Relaxed structures from a DFT study of Ge on Si's site next to interstitial H in SiO2 (P3221)

They can include metastable forms, forms that only their symmetry keeps from distorting, and reference structures, such as a clean host or a free molecule. Many lattices were held, and may come from another functional. Learned potentials proposed many of the starting structures, and made any amorphous part.

A supercell with the defect (1 Ge, 1 H, 96 O and 47 Si atoms, net moment 1 μB), relaxed in HSE06:
145
Lattice="-12.2981 4.2602 0 -2.4596 -12.7805 0 7.3788 4.2602 10.8321" pbc="T T T"
Si -6.079 -10.517 0.008
Si -8.539 -6.289 0.006
Si -1.186 -1.99 0.037
H -2.163 -11.891 0.541
O -4.62 -10.287 0.644
O -2.205 -6.015 0.573
O -9.579 -1.806 0.649
O -7.076 2.511 0.648
O -7.1 -6.064 0.683
O -4.66 -1.779 0.657
O -12.035 2.54 0.689
O -12.017 -5.769 0.853
O -9.583 -6.797 1.118
O -12.06 -2.556 1.079
O -7.112 -2.532 1.134
O -9.552 1.798 1.125
O -4.633 -6.733 1.194
O -2.206 -2.471 1.19
O -4.626 1.785 1.175
O -2.223 -11.291 1.296
Si -1.205 -6.527 1.735
Si -3.676 -10.857 1.83
Si -10.998 -6.51 1.843
Si -6.092 -6.544 1.844
Si -8.557 -2.288 1.8
Si -3.675 -2.287 1.829
Si -10.993 2.004 1.802
Si -6.083 2.011 1.815
O -11.557 -7.919 2.387
O -1.743 -7.874 2.411
O -4.181 -3.686 2.45
O -11.473 0.585 2.391
O -6.601 0.623 2.445
O -6.575 -7.939 2.485
O -9.058 -3.667 2.461
O -1.925 0.622 2.463
O -1.089 -5.392 2.876
O -8.468 -1.152 2.942
O -3.509 -9.732 2.97
O -6.052 -5.427 3.008
O -3.66 -1.215 3.036
O 1.375 -1.179 2.998
O -6.029 3.125 2.982
O -10.805 -5.528 3.107
Si -0.131 -4.285 3.539
Si -2.606 -8.552 3.582
Si -7.534 -8.538 3.639
Si -5.09 -4.3 3.636
Si -7.533 -0.015 3.597
Si -9.985 4.253 3.586
Si -9.942 -4.295 3.657
Si -2.743 -0.048 3.664
O -1.035 -3.113 4.168
O -3.567 -7.456 4.276
O -8.441 -7.367 4.272
O -10.931 -3.172 4.251
O -6.01 -3.165 4.314
O -8.47 1.116 4.253
O 1.397 1.122 4.271
O -3.675 1.051 4.379
O -1.605 -9.129 4.71
O 0.774 -4.923 4.711
O -6.594 -0.645 4.748
O -9.011 3.643 4.722
O -4.134 -4.939 4.767
O -8.973 -4.838 4.829
O -1.721 -0.653 4.761
O -4.167 3.596 4.805
Si -8.497 -6.251 5.437
Si -3.614 -6.319 5.417
Si 1.302 -6.287 5.382
Si -6.077 -2.004 5.431
Si -1.145 -2.033 5.355
Si -8.531 2.262 5.388
Si 1.347 2.28 5.388
Si -3.663 2.226 5.481
O -2.152 -6.064 6.041
O -9.53 -1.785 6.001
O 0.282 -1.758 6.044
O -7.076 2.494 6.041
O -7.037 -6.03 6.074
O -4.613 -1.749 6.059
O -2.182 2.461 6.066
O 2.796 2.512 6.051
O -2.155 -2.622 6.471
O 2.75 -2.466 6.549
O -4.599 -6.801 6.603
O 0.317 -6.755 6.569
O -7.074 -2.439 6.627
O 0.324 1.833 6.551
O -7.049 6.03 6.593
O -4.639 1.785 6.689
Si -6.054 -6.545 7.24
Si -1.139 -6.52 7.21
Si -3.568 -2.298 7.154
Si -8.56 -2.222 7.214
Si 1.3 -2.233 7.204
Si -1.124 2.04 7.206
Si 3.787 2.013 7.221
Si -6.126 2.028 7.256
O -4.136 -3.63 7.85
O -1.634 -7.892 7.887
O 3.246 -7.858 7.891
O 0.801 -3.616 7.86
O -1.557 0.649 7.887
O 3.258 0.638 7.872
O -6.679 0.663 7.91
O -4.16 4.873 7.881
O -1.074 -5.379 8.347
O 3.711 -5.319 8.33
O -3.372 -1.159 8.286
O -5.98 -5.427 8.401
O 1.362 -1.099 8.351
O 3.853 3.133 8.38
O -6.09 3.169 8.394
O -1.087 3.17 8.355
Si 2.311 -8.502 9.037
Si -5.057 -4.264 9.017
Si -0.133 -4.253 9.009
Si 4.592 -4.169 9.027
Si -2.507 0 9.001
Si 2.282 0.044 9.013
Si -5.099 4.261 9.039
Si -0.143 4.287 9.027
O 3.642 -3.003 9.6
O -3.521 1.084 9.638
O 1.335 1.2 9.614
O 1.353 -7.388 9.69
O -6.006 -3.14 9.697
O -1.076 -3.119 9.654
O -6.003 5.399 9.728
O -1.081 5.433 9.654
Ge -5.437 -1.489 10.138
O -4.143 3.59 10.15
O 0.788 -4.882 10.174
O -4.085 -4.849 10.161
O -1.636 -0.627 10.199
O 3.159 -0.542 10.236
O 0.749 3.663 10.217
O 5.707 3.652 10.197
O -6.879 -0.491 10.291
Si 3.685 -1.946 10.825
Si -3.634 2.211 10.799
Si 1.27 2.266 10.824
Si -1.143 6.547 10.818
